Relaxed structures from a DFT study of the reaction Ge-H* + TiCl4 → Ge-TiCl3* + HCl (ligand exchange on a hydrogen-ended surface) on Ge(100)-(2×1), with one H on each dimer atom

They can include metastable forms and reference structures, such as a clean host or a free molecule. Learned potentials proposed many of the starting structures, and made any amorphous part.

A slab (Cl4Ge56H24Ti), relaxed in r2SCAN+rVV10 with the first 32 atoms held:
85
Lattice="11.3135 0 0 0 11.3135 0 0 0 27.5" pbc="T T F"
H 3.677 0.849 6.007
H 9.331 0.846 6
H 4.808 1.98 6.007
H 10.467 1.982 6
H 0.846 3.674 6
H 6.505 3.677 6.007
H 1.982 4.811 6
H 7.637 4.808 6.007
H 3.674 6.503 6
H 9.334 6.505 6.007
H 4.811 7.639 6
H 10.465 7.637 6.007
H 0.849 9.334 6.007
H 6.503 9.331 6
H 1.98 10.465 6.007
H 7.639 10.467 6
Ge 2.828 0 6.937
Ge 8.485 0 6.937
Ge 0 2.828 6.937
Ge 5.657 2.828 6.937
Ge 2.828 5.657 6.937
Ge 8.485 5.657 6.937
Ge 0 8.485 6.937
Ge 5.657 8.485 6.937
Ge 1.414 1.414 8.352
Ge 7.071 1.414 8.352
Ge 4.243 4.243 8.352
Ge 9.899 4.243 8.352
Ge 1.414 7.071 8.352
Ge 7.071 7.071 8.352
Ge 4.243 9.899 8.352
Ge 9.899 9.899 8.352
Ge 11.29 0.021 9.757
Ge 2.807 2.85 9.758
Ge 8.506 2.805 9.757
Ge 0.021 5.636 9.758
Ge 5.635 5.68 9.757
Ge 2.852 8.464 9.757
Ge 8.462 8.508 9.759
Ge 5.68 11.29 9.759
Ge 4.244 1.413 11.085
Ge 7.071 4.242 11.081
Ge 9.898 7.072 11.085
Ge 1.414 9.899 11.081
Ge 9.892 1.407 11.252
Ge 1.414 4.243 11.251
Ge 4.25 7.078 11.252
Ge 7.071 9.899 11.259
Ge 5.659 2.829 12.444
Ge 8.482 5.657 12.444
Ge 0 8.488 12.444
Ge 2.828 11.311 12.444
Ge 11.307 2.822 12.699
Ge 2.835 5.663 12.699
Ge 5.661 8.489 12.725
Ge 8.481 11.309 12.726
Ge 1.485 1.332 13.989
Ge 6.987 1.5 14.014
Ge 4.325 4.172 13.989
Ge 9.817 4.314 13.988
Ge 7.155 6.985 14.014
Ge 1.343 7.154 13.988
Ge 9.985 9.815 14.015
Ge 4.156 9.983 14.014
Ge 5.09 0.567 15.244
Ge 3.332 2.325 15.239
Ge 10.81 6.16 15.239
Ge 9.052 7.918 15.246
Ge 7.956 3.366 15.264
Ge 6.185 5.121 15.265
Ge 2.291 9.014 15.264
Ge 0.536 10.785 15.264
H 5.417 0.24 16.711
H 2.962 2.695 16.685
H 8.341 3.008 16.708
H 5.803 5.478 16.71
H 11.181 5.789 16.684
H 8.726 8.243 16.713
H 2.648 8.63 16.709
H 0.178 11.169 16.708
Cl 5.766 8.602 17.205
Cl 8.368 11.202 17.213
Ti 7.053 9.912 18.391
Cl 8.278 8.68 19.698
Cl 5.81 11.152 19.675

A slab (Cl4Ge56H24Ti), relaxed in r2SCAN+rVV10 with the first 32 atoms held:
85
Lattice="11.3135 0 0 0 11.3135 0 0 0 27.5" pbc="T T F"
H 3.677 0.849 6.007
H 9.331 0.846 6
H 4.808 1.98 6.007
H 10.467 1.982 6
H 0.846 3.674 6
H 6.505 3.677 6.007
H 1.982 4.811 6
H 7.637 4.808 6.007
H 3.674 6.503 6
H 9.334 6.505 6.007
H 4.811 7.639 6
H 10.465 7.637 6.007
H 0.849 9.334 6.007
H 6.503 9.331 6
H 1.98 10.465 6.007
H 7.639 10.467 6
Ge 2.828 0 6.937
Ge 8.485 0 6.937
Ge 0 2.828 6.937
Ge 5.657 2.828 6.937
Ge 2.828 5.657 6.937
Ge 8.485 5.657 6.937
Ge 0 8.485 6.937
Ge 5.657 8.485 6.937
Ge 1.414 1.414 8.352
Ge 7.071 1.414 8.352
Ge 4.243 4.243 8.352
Ge 9.899 4.243 8.352
Ge 1.414 7.071 8.352
Ge 7.071 7.071 8.352
Ge 4.243 9.899 8.352
Ge 9.899 9.899 8.352
Ge 11.291 0.023 9.758
Ge 8.507 2.806 9.757
Ge 2.806 2.851 9.759
Ge 0.022 5.635 9.759
Ge 5.634 5.679 9.758
Ge 2.851 8.463 9.757
Ge 8.463 8.507 9.759
Ge 5.679 11.291 9.758
Ge 4.243 1.414 11.085
Ge 7.07 4.24 11.081
Ge 9.899 7.071 11.086
Ge 1.417 9.901 11.081
Ge 9.899 1.415 11.253
Ge 1.413 4.243 11.256
Ge 4.241 7.071 11.254
Ge 7.07 9.9 11.255
Ge 2.829 -0.001 12.447
Ge 5.657 2.827 12.446
Ge 8.483 5.652 12.443
Ge 0.005 8.486 12.443
Ge 8.484 0.004 12.714
Ge -0.001 2.828 12.716
Ge 2.828 5.658 12.716
Ge 5.653 8.486 12.714
Ge 1.498 1.331 14.003
Ge 6.988 1.499 14.007
Ge 4.326 4.159 14.003
Ge 9.814 4.324 14.005
Ge 7.146 6.982 13.996
Ge 1.333 7.157 14.006
Ge 9.988 9.824 13.996
Ge 4.158 9.982 14.007
Ge 9.02 7.951 15.23
Ge 5.126 0.531 15.266
Ge 3.36 2.297 15.263
Ge 7.952 3.362 15.27
Ge 6.184 5.125 15.268
Ge 10.786 6.184 15.262
Ge 2.295 9.018 15.272
Ge 0.531 10.786 15.268
H 5.506 0.151 16.708
H 2.981 2.676 16.704
H 8.332 2.976 16.71
H 5.791 5.508 16.704
H 11.17 5.8 16.699
H 8.613 8.358 16.657
H 2.681 8.639 16.711
H 0.147 11.181 16.704
Cl 8.493 5.931 18.531
Cl 11.042 8.481 18.527
Cl 7.594 9.377 19.144
Ti 9.128 7.846 19.361
Cl 9.436 7.542 21.488

A slab (Cl4Ge56H24Ti), relaxed in r2SCAN+rVV10 with the first 32 atoms held:
85
Lattice="11.3135 0 0 0 11.3135 0 0 0 27.5" pbc="T T F"
H 3.677 0.848 6.007
H 9.331 0.846 6
H 4.808 1.98 6.007
H 10.467 1.982 6
H 0.846 3.674 6
H 6.505 3.677 6.007
H 1.982 4.811 6
H 7.637 4.808 6.007
H 3.674 6.503 6
H 9.334 6.505 6.007
H 4.811 7.639 6
H 10.465 7.637 6.007
H 0.848 9.334 6.007
H 6.503 9.331 6
H 1.98 10.465 6.007
H 7.639 10.467 6
Ge 2.828 0 6.937
Ge 8.485 0 6.937
Ge 0 2.828 6.937
Ge 5.657 2.828 6.937
Ge 2.828 5.657 6.937
Ge 8.485 5.657 6.937
Ge 0 8.485 6.937
Ge 5.657 8.485 6.937
Ge 1.414 1.414 8.352
Ge 7.071 1.414 8.352
Ge 4.243 4.243 8.352
Ge 9.899 4.243 8.352
Ge 1.414 7.071 8.352
Ge 7.071 7.071 8.352
Ge 4.243 9.899 8.352
Ge 9.899 9.899 8.352
Ge 11.29 0.021 9.757
Ge 2.807 2.85 9.758
Ge 8.507 2.805 9.757
Ge 0.021 5.636 9.758
Ge 5.635 5.68 9.757
Ge 2.852 8.464 9.757
Ge 8.462 8.508 9.76
Ge 5.68 11.29 9.759
Ge 4.244 1.413 11.085
Ge 7.071 4.242 11.081
Ge 9.898 7.072 11.085
Ge 1.414 9.899 11.081
Ge 9.892 1.407 11.252
Ge 1.414 4.243 11.251
Ge 4.249 7.078 11.252
Ge 7.071 9.899 11.259
Ge 5.659 2.828 12.444
Ge 8.482 5.657 12.444
Ge 0 8.488 12.445
Ge 2.828 11.311 12.444
Ge 11.307 2.822 12.699
Ge 2.835 5.663 12.7
Ge 5.66 8.489 12.726
Ge 8.481 11.31 12.726
Ge 1.485 1.331 13.988
Ge 6.987 1.5 14.014
Ge 4.326 4.171 13.989
Ge 9.817 4.314 13.988
Ge 7.155 6.986 14.014
Ge 1.343 7.154 13.989
Ge 9.985 9.815 14.015
Ge 4.157 9.983 14.015
Ge 5.089 0.567 15.245
Ge 3.331 2.325 15.239
Ge 10.81 6.16 15.239
Ge 9.052 7.918 15.245
Ge 7.956 3.366 15.264
Ge 6.186 5.12 15.264
Ge 2.292 9.014 15.265
Ge 0.537 10.785 15.265
H 5.418 0.239 16.711
H 2.961 2.695 16.685
H 8.341 3.008 16.708
H 5.802 5.478 16.709
H 11.181 5.789 16.685
H 8.725 8.245 16.712
H 2.649 8.631 16.71
H 0.179 11.168 16.709
Cl 5.768 8.601 17.21
Cl 8.372 11.202 17.205
Ti 7.067 9.907 18.389
Cl 8.299 8.676 19.691
Cl 5.833 11.145 19.682

A slab (Cl3Ge56H23Ti), relaxed in r2SCAN+rVV10 with the first 32 atoms held:
83
Lattice="11.3135 0 0 0 11.3135 0 0 0 27.5" pbc="T T F"
H 3.677 0.849 6.007
H 9.331 0.846 6
H 4.808 1.98 6.007
H 10.467 1.982 6
H 0.846 3.674 6
H 6.505 3.677 6.007
H 1.982 4.811 6
H 7.637 4.808 6.007
H 3.674 6.503 6
H 9.334 6.505 6.007
H 4.811 7.639 6
H 10.465 7.637 6.007
H 0.849 9.334 6.007
H 6.503 9.331 6
H 1.98 10.465 6.007
H 7.639 10.467 6
Ge 2.828 0 6.937
Ge 8.485 0 6.937
Ge 0 2.828 6.937
Ge 5.657 2.828 6.937
Ge 2.828 5.657 6.937
Ge 8.485 5.657 6.937
Ge 0 8.485 6.937
Ge 5.657 8.485 6.937
Ge 1.414 1.414 8.352
Ge 7.071 1.414 8.352
Ge 4.243 4.243 8.352
Ge 9.899 4.243 8.352
Ge 1.414 7.071 8.352
Ge 7.071 7.071 8.352
Ge 4.243 9.899 8.352
Ge 9.899 9.899 8.352
Ge 11.291 0.023 9.76
Ge 2.807 2.85 9.759
Ge 8.507 2.805 9.756
Ge 0.023 5.634 9.755
Ge 5.634 5.68 9.76
Ge 2.852 8.463 9.757
Ge 8.461 8.509 9.758
Ge 5.679 11.291 9.757
Ge 4.244 1.412 11.083
Ge 7.069 4.238 11.082
Ge 9.9 7.07 11.078
Ge 1.418 9.901 11.083
Ge 9.896 1.415 11.257
Ge 1.413 4.244 11.252
Ge 4.241 7.074 11.257
Ge 7.069 9.901 11.255
Ge 5.659 2.823 12.446
Ge 8.491 5.652 12.437
Ge 0.003 8.48 12.439
Ge 2.834 11.311 12.447
Ge 8.477 0.002 12.719
Ge -0.001 2.832 12.713
Ge 2.825 5.658 12.714
Ge 5.654 8.493 12.72
Ge 1.494 1.332 13.993
Ge 6.984 1.496 14.016
Ge 4.325 4.163 13.993
Ge 9.812 4.327 14.007
Ge 7.158 6.986 13.986
Ge 1.33 7.159 14.007
Ge 9.982 9.813 13.987
Ge 4.161 9.987 14.018
Ge 5.111 0.547 15.273
Ge 3.349 2.308 15.253
Ge 7.951 3.361 15.265
Ge 6.189 5.126 15.253
Ge 10.777 6.193 15.269
Ge 8.999 7.971 15.306
Ge 2.294 9.02 15.267
Ge 0.53 10.783 15.254
H 5.464 0.199 16.725
H 2.966 2.691 16.692
H 8.331 2.996 16.709
H 5.802 5.488 16.694
H 11.146 5.824 16.716
H 2.657 8.641 16.712
H 0.166 11.171 16.694
Cl 5.919 8.471 17.413
Ti 8.072 8.865 17.507
Cl 8.518 11.008 17.472
Cl 9.13 7.741 19.044

A slab (Cl3Ge56H23Ti), relaxed in r2SCAN+rVV10 with the first 32 atoms held:
83
Lattice="11.3135 0 0 0 11.3135 0 0 0 27.5" pbc="T T F"
H 3.677 0.849 6.007
H 9.331 0.846 6
H 4.808 1.98 6.007
H 10.467 1.982 6
H 0.846 3.674 6
H 6.505 3.677 6.007
H 1.982 4.811 6
H 7.637 4.808 6.007
H 3.674 6.503 6
H 9.334 6.505 6.007
H 4.811 7.639 6
H 10.465 7.637 6.007
H 0.849 9.334 6.007
H 6.503 9.331 6
H 1.98 10.465 6.007
H 7.639 10.467 6
Ge 2.828 0 6.937
Ge 8.485 0 6.937
Ge 0 2.828 6.937
Ge 5.657 2.828 6.937
Ge 2.828 5.657 6.937
Ge 8.485 5.657 6.937
Ge 0 8.485 6.937
Ge 5.657 8.485 6.937
Ge 1.414 1.414 8.352
Ge 7.071 1.414 8.352
Ge 4.243 4.243 8.352
Ge 9.899 4.243 8.352
Ge 1.414 7.071 8.352
Ge 7.071 7.071 8.352
Ge 4.243 9.899 8.352
Ge 9.899 9.899 8.352
Ge 11.292 0.022 9.759
Ge 2.806 2.85 9.759
Ge 8.509 2.803 9.755
Ge 0.022 5.636 9.757
Ge 5.635 5.681 9.757
Ge 2.85 8.464 9.759
Ge 8.462 8.508 9.76
Ge 5.679 11.29 9.757
Ge 4.241 1.41 11.082
Ge 7.069 4.237 11.075
Ge 9.899 7.071 11.084
Ge 1.415 9.902 11.087
Ge 9.898 1.412 11.255
Ge 1.412 4.244 11.252
Ge 4.248 7.077 11.255
Ge 7.069 9.9 11.257
Ge 5.655 2.828 12.438
Ge 8.492 5.643 12.435
Ge 11.312 8.484 12.448
Ge 2.835 11.309 12.451
Ge 8.476 0.004 12.72
Ge 11.312 2.827 12.711
Ge 2.83 5.662 12.704
Ge 5.658 8.492 12.728
Ge 1.494 1.331 13.995
Ge 6.983 1.506 14.005
Ge 4.323 4.166 13.986
Ge 9.813 4.319 14.005
Ge 7.163 6.976 13.986
Ge 1.343 7.162 13.999
Ge 9.981 9.824 14.008
Ge 4.165 9.99 14.027
Ge 3.347 2.315 15.249
Ge 10.8 6.183 15.248
Ge 5.115 0.561 15.268
Ge 7.948 3.364 15.269
Ge 6.18 5.125 15.254
Ge 9.015 7.955 15.29
Ge 2.297 9.02 15.274
Ge 0.533 10.787 15.269
H 5.487 0.234 16.721
H 2.967 2.701 16.688
H 8.325 2.981 16.709
H 5.778 5.5 16.687
H 11.184 5.81 16.688
H 2.663 8.633 16.716
H 0.162 11.184 16.706
Cl 6.043 8.737 17.418
Ti 8.145 8.173 17.666
Cl 8.423 6.163 18.484
Cl 9.402 9.717 18.555

A slab (Cl3Ge56H23Ti), relaxed in r2SCAN+rVV10 with the first 32 atoms held:
83
Lattice="11.3135 0 0 0 11.3135 0 0 0 27.5" pbc="T T F"
H 3.677 0.849 6.007
H 9.331 0.846 6
H 4.808 1.98 6.007
H 10.467 1.982 6
H 0.846 3.674 6
H 6.505 3.677 6.007
H 1.982 4.811 6
H 7.637 4.808 6.007
H 3.674 6.503 6
H 9.334 6.505 6.007
H 4.811 7.639 6
H 10.465 7.637 6.007
H 0.849 9.334 6.007
H 6.503 9.331 6
H 1.98 10.465 6.007
H 7.639 10.467 6
Ge 2.828 0 6.937
Ge 8.485 0 6.937
Ge 0 2.828 6.937
Ge 5.657 2.828 6.937
Ge 2.828 5.657 6.937
Ge 8.485 5.657 6.937
Ge 0 8.485 6.937
Ge 5.657 8.485 6.937
Ge 1.414 1.414 8.352
Ge 7.071 1.414 8.352
Ge 4.243 4.243 8.352
Ge 9.899 4.243 8.352
Ge 1.414 7.071 8.352
Ge 7.071 7.071 8.352
Ge 4.243 9.899 8.352
Ge 9.899 9.899 8.352
Ge 11.291 0.022 9.758
Ge 8.508 2.804 9.757
Ge 2.805 2.851 9.758
Ge 0.02 5.637 9.757
Ge 5.636 5.68 9.757
Ge 2.851 8.464 9.758
Ge 8.462 8.508 9.76
Ge 5.68 11.29 9.757
Ge 4.243 1.412 11.08
Ge 7.07 4.239 11.079
Ge 9.898 7.072 11.087
Ge 1.415 9.903 11.084
Ge 9.897 1.41 11.255
Ge 1.41 4.245 11.252
Ge 4.249 7.075 11.253
Ge 7.07 9.9 11.258
Ge 5.656 2.827 12.438
Ge 8.49 5.647 12.443
Ge 0.001 8.486 12.448
Ge 2.834 11.31 12.445
Ge 8.477 0.002 12.723
Ge 11.31 2.827 12.711
Ge 2.831 5.661 12.703
Ge 5.657 8.492 12.724
Ge 1.495 1.331 13.989
Ge 6.982 1.505 14.007
Ge 4.322 4.163 13.986
Ge 9.811 4.317 14.009
Ge 7.156 6.979 13.996
Ge 1.346 7.164 13.996
Ge 9.985 9.823 14.012
Ge 4.161 9.989 14.018
Ge 3.348 2.311 15.248
Ge 10.805 6.182 15.242
Ge 5.114 0.552 15.265
Ge 7.942 3.364 15.274
Ge 6.173 5.126 15.258
Ge 9.012 7.954 15.291
Ge 2.298 9.022 15.274
Ge 0.537 10.792 15.268
H 5.478 0.209 16.715
H 2.965 2.695 16.687
H 8.32 2.975 16.712
H 5.76 5.511 16.686
H 11.205 5.806 16.679
H 2.671 8.635 16.714
H 0.169 11.203 16.7
Ti 8.524 8.046 17.778
Cl 6.617 9.101 17.903
Cl 8.394 5.942 18.371
Cl 10.243 9.123 18.585

A slab (Cl3Ge56H23Ti), relaxed in r2SCAN+rVV10 with the first 32 atoms held:
83
Lattice="11.3135 0 0 0 11.3135 0 0 0 27.5" pbc="T T F"
H 3.677 0.848 6.007
H 9.331 0.846 6
H 4.808 1.98 6.007
H 10.467 1.982 6
H 0.846 3.674 6
H 6.505 3.677 6.007
H 1.982 4.811 6
H 7.637 4.808 6.007
H 3.674 6.503 6
H 9.334 6.505 6.007
H 4.811 7.639 6
H 10.465 7.637 6.007
H 0.848 9.334 6.007
H 6.503 9.331 6
H 1.98 10.465 6.007
H 7.639 10.467 6
Ge 2.828 0 6.937
Ge 8.485 0 6.937
Ge 0 2.828 6.937
Ge 5.657 2.828 6.937
Ge 2.828 5.657 6.937
Ge 8.485 5.657 6.937
Ge 0 8.485 6.937
Ge 5.657 8.485 6.937
Ge 1.414 1.414 8.352
Ge 7.071 1.414 8.352
Ge 4.243 4.243 8.352
Ge 9.899 4.243 8.352
Ge 1.414 7.071 8.352
Ge 7.071 7.071 8.352
Ge 4.243 9.899 8.352
Ge 9.899 9.899 8.352
Ge 11.289 0.022 9.757
Ge 8.506 2.806 9.759
Ge 2.807 2.851 9.758
Ge 0.021 5.635 9.757
Ge 5.635 5.678 9.759
Ge 2.854 8.462 9.755
Ge 8.462 8.509 9.76
Ge 5.68 11.291 9.758
Ge 4.246 1.415 11.082
Ge 7.067 4.241 11.087
Ge 9.9 7.071 11.084
Ge 1.42 9.902 11.075
Ge 9.892 1.409 11.255
Ge 1.412 4.245 11.252
Ge 4.245 7.073 11.255
Ge 7.071 9.902 11.258
Ge 2.829 0.002 12.437
Ge 8.486 5.658 12.447
Ge 0.014 8.479 12.435
Ge 5.661 2.822 12.451
Ge 11.308 2.826 12.703
Ge 2.83 5.658 12.711
Ge 5.653 8.495 12.719
Ge 8.478 11.312 12.729
Ge 1.491 1.334 13.985
Ge 6.979 1.493 14.028
Ge 4.325 4.163 13.994
Ge 9.808 4.314 13.997
Ge 7.145 6.989 14.006
Ge 1.338 7.158 14.005
Ge 9.995 9.807 13.987
Ge 4.15 9.988 14.004
Ge 3.34 2.31 15.249
Ge 10.789 6.168 15.246
Ge 5.095 0.542 15.269
Ge 7.95 3.362 15.273
Ge 6.182 5.124 15.269
Ge 9.016 7.951 15.287
Ge 2.293 9.023 15.269
Ge 0.533 10.79 15.254
H 5.42 0.17 16.721
H 2.954 2.689 16.688
H 8.34 2.999 16.715
H 5.785 5.494 16.706
H 11.16 5.786 16.688
H 2.677 8.645 16.709
H 0.159 11.194 16.687
Cl 8.237 10.93 17.396
Ti 8.798 8.828 17.658
Cl 10.806 8.547 18.477
Cl 7.251 7.58 18.554

A slab (Cl3Ge56H23Ti), relaxed in r2SCAN+rVV10 with the first 32 atoms held:
83
Lattice="11.3135 0 0 0 11.3135 0 0 0 27.5" pbc="T T F"
H 3.677 0.849 6.007
H 9.331 0.846 6
H 4.808 1.98 6.007
H 10.467 1.982 6
H 0.846 3.674 6
H 6.505 3.677 6.007
H 1.982 4.811 6
H 7.637 4.808 6.007
H 3.674 6.503 6
H 9.334 6.505 6.007
H 4.811 7.639 6
H 10.465 7.637 6.007
H 0.849 9.334 6.007
H 6.503 9.331 6
H 1.98 10.465 6.007
H 7.639 10.467 6
Ge 2.828 0 6.937
Ge 8.485 0 6.937
Ge 0 2.828 6.937
Ge 5.657 2.828 6.937
Ge 2.828 5.657 6.937
Ge 8.485 5.657 6.937
Ge 0 8.485 6.937
Ge 5.657 8.485 6.937
Ge 1.414 1.414 8.352
Ge 7.071 1.414 8.352
Ge 4.243 4.243 8.352
Ge 9.899 4.243 8.352
Ge 1.414 7.071 8.352
Ge 7.071 7.071 8.352
Ge 4.243 9.899 8.352
Ge 9.899 9.899 8.352
Ge 11.29 0.021 9.757
Ge 8.506 2.806 9.759
Ge 2.806 2.851 9.758
Ge 0.02 5.636 9.757
Ge 5.635 5.679 9.758
Ge 2.854 8.462 9.756
Ge 8.462 8.508 9.76
Ge 5.68 11.291 9.757
Ge 4.245 1.414 11.08
Ge 7.068 4.242 11.085
Ge 9.899 7.072 11.086
Ge 1.418 9.901 11.077
Ge 9.894 1.408 11.253
Ge 1.412 4.246 11.252
Ge 4.246 7.073 11.255
Ge 7.07 9.901 11.258
Ge 2.829 0.002 12.437
Ge 5.66 2.822 12.447
Ge 8.485 5.657 12.448
Ge 0.011 8.48 12.441
Ge 11.309 2.826 12.701
Ge 2.83 5.661 12.71
Ge 5.654 8.494 12.723
Ge 8.478 11.312 12.726
Ge 1.492 1.335 13.984
Ge 6.981 1.494 14.021
Ge 4.325 4.162 13.99
Ge 9.807 4.311 13.995
Ge 7.147 6.986 14.012
Ge 1.34 7.159 14.008
Ge 9.992 9.811 13.993
Ge 4.15 9.989 14.006
Ge 3.342 2.31 15.246
Ge 10.79 6.165 15.242
Ge 5.099 0.544 15.265
Ge 7.95 3.359 15.273
Ge 6.18 5.12 15.268
Ge 9.018 7.954 15.291
Ge 2.292 9.027 15.273
Ge 0.53 10.797 15.256
H 5.433 0.179 16.717
H 2.957 2.691 16.686
H 8.338 2.989 16.714
H 5.773 5.487 16.702
H 11.164 5.769 16.68
H 2.68 8.65 16.711
H 0.147 11.21 16.684
Ti 8.898 8.569 17.75
Cl 7.989 10.557 17.753
Cl 10.994 8.571 18.383
Cl 7.675 6.983 18.616
